Relaxed surfaces of SBF7 (I-42m)

Miller indices refer to the conventional cell with roughly a = 13.2 Å, c = 8.4 Å. A slab's termination, or an adsorbate's site, needn't be the most stable one. Unless it was free, the lattice is the bulk crystal's, which may come from another functional.

A (110) slab (8 B, 56 F and 8 S atoms), relaxed in r2SCAN:
72
Lattice="8.4535 0 0 4.2267 9.3329 0 0 0 30.3423" pbc="T T F"
F 1.882 0 6.809
F 7.243 1.142 7.234
F 11.47 8.191 7.234
F 5.304 0 7.603
S 6.739 0 8.136
B 1.971 0 8.164
F 2.653 1.147 8.64
F 6.879 8.186 8.64
F 0.682 0 8.768
F 5.796 1.854 9.352
F 9.668 3.267 9.357
F 5.441 6.066 9.357
F 10.022 7.479 9.352
F 7.754 1.749 10.517
B 6.466 2.333 10.505
S 1.73 2.384 10.502
F 3.166 2.905 10.496
F 6.543 3.699 10.489
F 10.77 5.634 10.489
F 7.393 6.428 10.496
S 5.957 6.949 10.502
B 10.693 7 10.505
F 3.528 7.584 10.517
F 5.779 1.875 11.649
F 9.677 3.276 11.646
F 5.451 6.057 11.646
F 10.005 7.457 11.649
F 0.703 0 12.259
F 2.672 1.148 12.384
F 6.899 8.185 12.384
B 1.991 0 12.847
S 6.729 0 12.893
F 5.294 0 13.414
F 7.24 1.146 13.777
F 11.467 8.187 13.777
F 1.906 0 14.214
F 6.132 0 16.128
F 3.013 1.146 16.565
F 7.24 8.187 16.565
F 1.067 0 16.928
S 2.502 0 17.449
B 6.218 0 17.495
F 6.899 1.148 17.958
F 11.125 8.185 17.958
F 4.93 0 18.083
F 1.552 1.875 18.693
F 5.451 3.276 18.696
F 9.677 6.057 18.696
F 5.779 7.457 18.693
F 3.528 1.749 19.825
B 2.24 2.333 19.838
S 5.957 2.384 19.841
F 7.393 2.905 19.846
F 3.166 6.428 19.846
S 10.184 6.949 19.841
B 6.466 7 19.838
F 7.754 7.584 19.825
F 2.317 3.699 19.853
F 6.543 5.634 19.853
F 1.569 1.854 20.99
F 5.441 3.267 20.986
F 9.668 6.066 20.986
F 5.796 7.479 20.99
F 4.909 0 21.575
F 6.879 1.147 21.702
F 11.106 8.186 21.702
S 2.513 0 22.206
B 6.198 0 22.178
F 1.078 0 22.739
F 3.017 1.142 23.109
F 7.243 8.191 23.109
F 6.109 0 23.533

A (310) slab (12 B, 84 F and 12 S atoms), relaxed in r2SCAN:
108
Lattice="8.4535 0 0 4.2267 20.8691 0 0 0 28.8271" pbc="T T F"
F 11.481 20.427 6.811
F 6.125 19.224 6.937
F 9.533 19.582 7.646
F 1.216 2.403 7.762
F 11.463 18.382 7.826
F 2.648 0.2 8.076
S 10.968 19.811 8.126
B 6.206 19.817 8.154
F 5.823 1.135 8.385
F 6.575 3.293 8.587
F 4.917 20.071 8.698
F 3.162 2.58 8.939
F 6.899 19.007 9.085
S 1.727 2.108 9.184
B 6.491 2.086 9.202
F 7.779 1.555 9.484
F 1.231 3.431 9.8
F 10.017 18.699 10.044
F 5.797 2.175 10.432
F 5.446 17.425 10.666
F 7.23 12.061 10.976
F 11.983 19.298 11.035
F 10.325 10.85 11.108
S 5.962 18.724 11.302
B 10.692 18.778 11.287
F 2.674 1.849 11.391
F 7.396 18.253 11.532
F 0.711 0.767 11.82
F 5.291 11.21 11.82
F 9.662 14.931 11.923
F 10.762 17.547 11.88
F 7.228 10.022 12.008
F 10.011 19.701 12.111
F 2.636 12.705 12.222
B 2.001 1.033 12.334
S 6.726 11.449 12.296
B 10.413 11.464 12.317
S 6.732 1.07 12.377
F 6.912 20.672 12.434
F 5.777 13.655 12.552
F 7.248 2.49 12.65
F 6.52 15.814 12.748
F 5.452 18.437 12.722
F 5.297 1.308 12.842
F 9.122 11.73 12.856
F 3.157 15.111 13.11
F 2.646 10.658 13.259
S 10.174 14.648 13.344
B 6.453 14.595 13.365
F 1.929 1.657 13.55
F 7.742 14.08 13.627
F 7.24 0.447 13.686
F 9.665 15.956 13.969
F 5.773 10.351 14.225
F 5.773 14.692 14.603
F 9.665 9.087 14.858
F 3.013 3.727 15.141
F 7.742 10.963 15.2
F 6.156 2.517 15.277
B 6.453 10.448 15.462
S 10.174 10.395 15.483
F 11.099 14.385 15.568
F 3.157 9.932 15.718
F 1.07 2.866 15.985
F 9.122 13.313 15.971
F 5.452 6.606 16.105
F 6.52 9.229 16.079
F 3.021 1.684 16.177
F 5.777 11.388 16.275
S 2.505 3.104 16.45
F 6.912 4.371 16.393
B 6.228 3.14 16.493
S 6.726 13.594 16.531
B 10.413 13.579 16.51
F 2.636 12.338 16.606
F 1.558 5.342 16.716
F 7.228 15.021 16.819
F 2.309 7.496 16.947
F 9.662 10.111 16.904
F 4.937 3.406 17.007
F 5.291 13.833 17.007
F 7.396 6.79 17.295
F 6.9 2.325 17.436
B 2.238 6.264 17.54
S 5.962 6.319 17.525
F 10.325 14.193 17.719
F 3.529 5.744 17.792
F 7.23 12.982 17.851
F 5.446 7.618 18.161
F 1.57 1.999 18.395
F 1.563 6.344 18.783
F 5.458 0.743 19.027
F 3.553 2.619 19.343
B 2.264 2.087 19.625
S 5.954 2.066 19.643
F 6.899 6.036 19.742
F 7.389 1.593 19.888
F 4.917 4.972 20.129
F 2.348 0.88 20.24
F 1.596 3.039 20.442
S 2.515 5.232 20.701
B 6.206 5.226 20.673
F 6.875 3.974 20.751
F 3.009 6.66 21.001
F 5.442 1.771 21.065
F 9.533 5.461 21.181
F 6.125 5.819 21.891
F 3.028 4.616 22.016

A (101) slab (8 B, 56 F and 8 S atoms), relaxed in r2SCAN:
72
Lattice="10.2454 0 0 1.7437 10.096 0 0 0 28.2604" pbc="T T F"
F 8.959 1.581 6.819
F 1.838 9.567 7.208
F 2.558 7.413 7.541
F 9.566 9.993 7.856
B 2.599 8.677 8.02
F 3.924 9.174 8.087
S 8.847 0.987 8.229
F 10.325 2.833 8.614
F 7.799 2.004 8.732
F 3.966 0.663 9.066
F 2.057 8.76 9.331
F 2.167 2.496 9.513
B 0.838 2.859 9.812
F 10.476 6.839 9.871
S 2.892 0.235 10.07
F 0.777 4.09 10.403
F 5.233 8.954 10.392
F 8.385 0.055 10.487
F 10.551 1.86 10.665
F 7.848 10.048 10.722
F 2.309 6.475 10.762
S 11.298 7.293 11.084
F 3.491 0.969 11.281
B 9.048 9.786 11.33
F 9.179 8.413 11.621
F 3.053 9.589 11.851
F 10.695 6.312 12.087
F 8.71 2.777 12.411
F 7.434 0.425 12.528
S 9.535 1.598 12.946
F 2.357 7.805 13.091
B 3.049 9.032 13.154
F 0.544 2.407 13.3
F 4.327 8.853 13.613
F 7.168 8.723 13.912
F 2.332 9.917 13.99
F 8.931 1.58 14.348
F 8.577 6.549 14.27
F 9.287 4.402 14.648
F 6.037 7.033 14.96
B 9.328 5.692 15.106
F 10.655 6.165 15.169
S 7.048 8.131 15.315
F 8.561 10.002 15.732
F 6.026 9.145 15.849
F 2.206 7.791 16.173
F 8.778 5.783 16.409
F 10.639 9.641 16.64
B 9.308 10.005 16.931
F 6.953 3.884 16.98
S 11.382 7.363 17.176
F 7.51 1.136 17.539
F 1.728 5.986 17.499
F 6.616 7.175 17.596
F 8.764 9.002 17.773
F 9.033 3.526 17.868
F 4.339 7.089 17.858
S 7.778 4.349 18.19
B 5.542 6.82 18.448
F 1.723 8.096 18.389
F 5.673 5.448 18.748
F 9.765 6.623 18.93
F 7.174 3.364 19.194
F 6.943 9.911 19.528
F 5.696 7.563 19.646
S 7.767 8.706 20.031
F 9.039 4.853 20.173
B 9.754 6.074 20.24
F 9.016 9.53 20.404
F 11.007 5.9 20.719
F 9.007 6.976 21.053
F 7.162 8.696 21.441

A (100) slab (8 B, 56 F and 8 S atoms), relaxed in r2SCAN:
72
Lattice="8.4535 0 0 0 13.1988 0 0 0 26.4479" pbc="T T F"
F 1.22 1.494 6.804
F 7.233 11.704 6.804
F 6.56 2.6 7.305
F 1.893 10.599 7.305
F 5.805 0.495 7.817
F 2.648 12.704 7.817
F 3.161 2.039 7.874
F 5.292 11.16 7.874
S 1.724 1.668 8.249
S 6.73 11.531 8.249
B 6.484 1.655 8.277
B 1.969 11.543 8.277
F 1.226 3.118 8.408
F 7.228 10.081 8.408
F 7.775 1.238 8.701
F 0.679 11.961 8.701
F 5.804 2.137 9.421
F 2.649 11.061 9.421
F 2.659 2.134 10.427
F 5.794 11.064 10.427
F 0.706 1.226 11.181
F 7.747 11.973 11.181
F 7.251 3.12 11.436
F 1.203 10.079 11.436
B 1.996 1.648 11.58
S 6.727 1.689 11.616
S 1.727 11.51 11.616
B 6.458 11.55 11.58
F 5.293 2.067 11.98
F 3.161 11.132 11.98
F 2.69 0.515 12.055
F 5.764 12.684 12.055
F 1.921 2.619 12.543
F 6.532 10.58 12.543
F 7.23 1.501 13.056
F 1.224 11.698 13.056
F 3.003 5.099 13.392
F 5.45 8.1 13.392
F 6.148 3.981 13.905
F 2.305 9.218 13.905
F 6.916 6.084 14.393
F 1.537 7.114 14.393
F 1.066 4.533 14.468
F 7.387 8.666 14.468
S 2.5 4.91 14.831
S 5.953 8.288 14.831
B 6.222 4.951 14.868
B 2.231 8.248 14.868
F 3.024 3.479 15.012
F 5.43 9.72 15.012
F 4.933 5.373 15.266
F 3.521 7.826 15.266
F 6.886 4.465 16.021
F 1.568 8.734 16.021
F 1.577 4.462 17.027
F 6.876 8.737 17.027
F 3.548 5.361 17.747
F 4.905 7.838 17.747
F 5.452 3.481 18.04
F 3.001 9.718 18.04
B 2.257 4.944 18.17
S 5.951 4.931 18.199
S 2.503 8.268 18.199
B 6.196 8.255 18.17
F 7.388 4.561 18.574
F 1.579 6.105 18.631
F 6.875 7.094 18.631
F 1.066 8.638 18.574
F 2.333 4 19.143
F 6.12 9.199 19.143
F 5.447 5.105 19.644
F 3.007 8.094 19.644
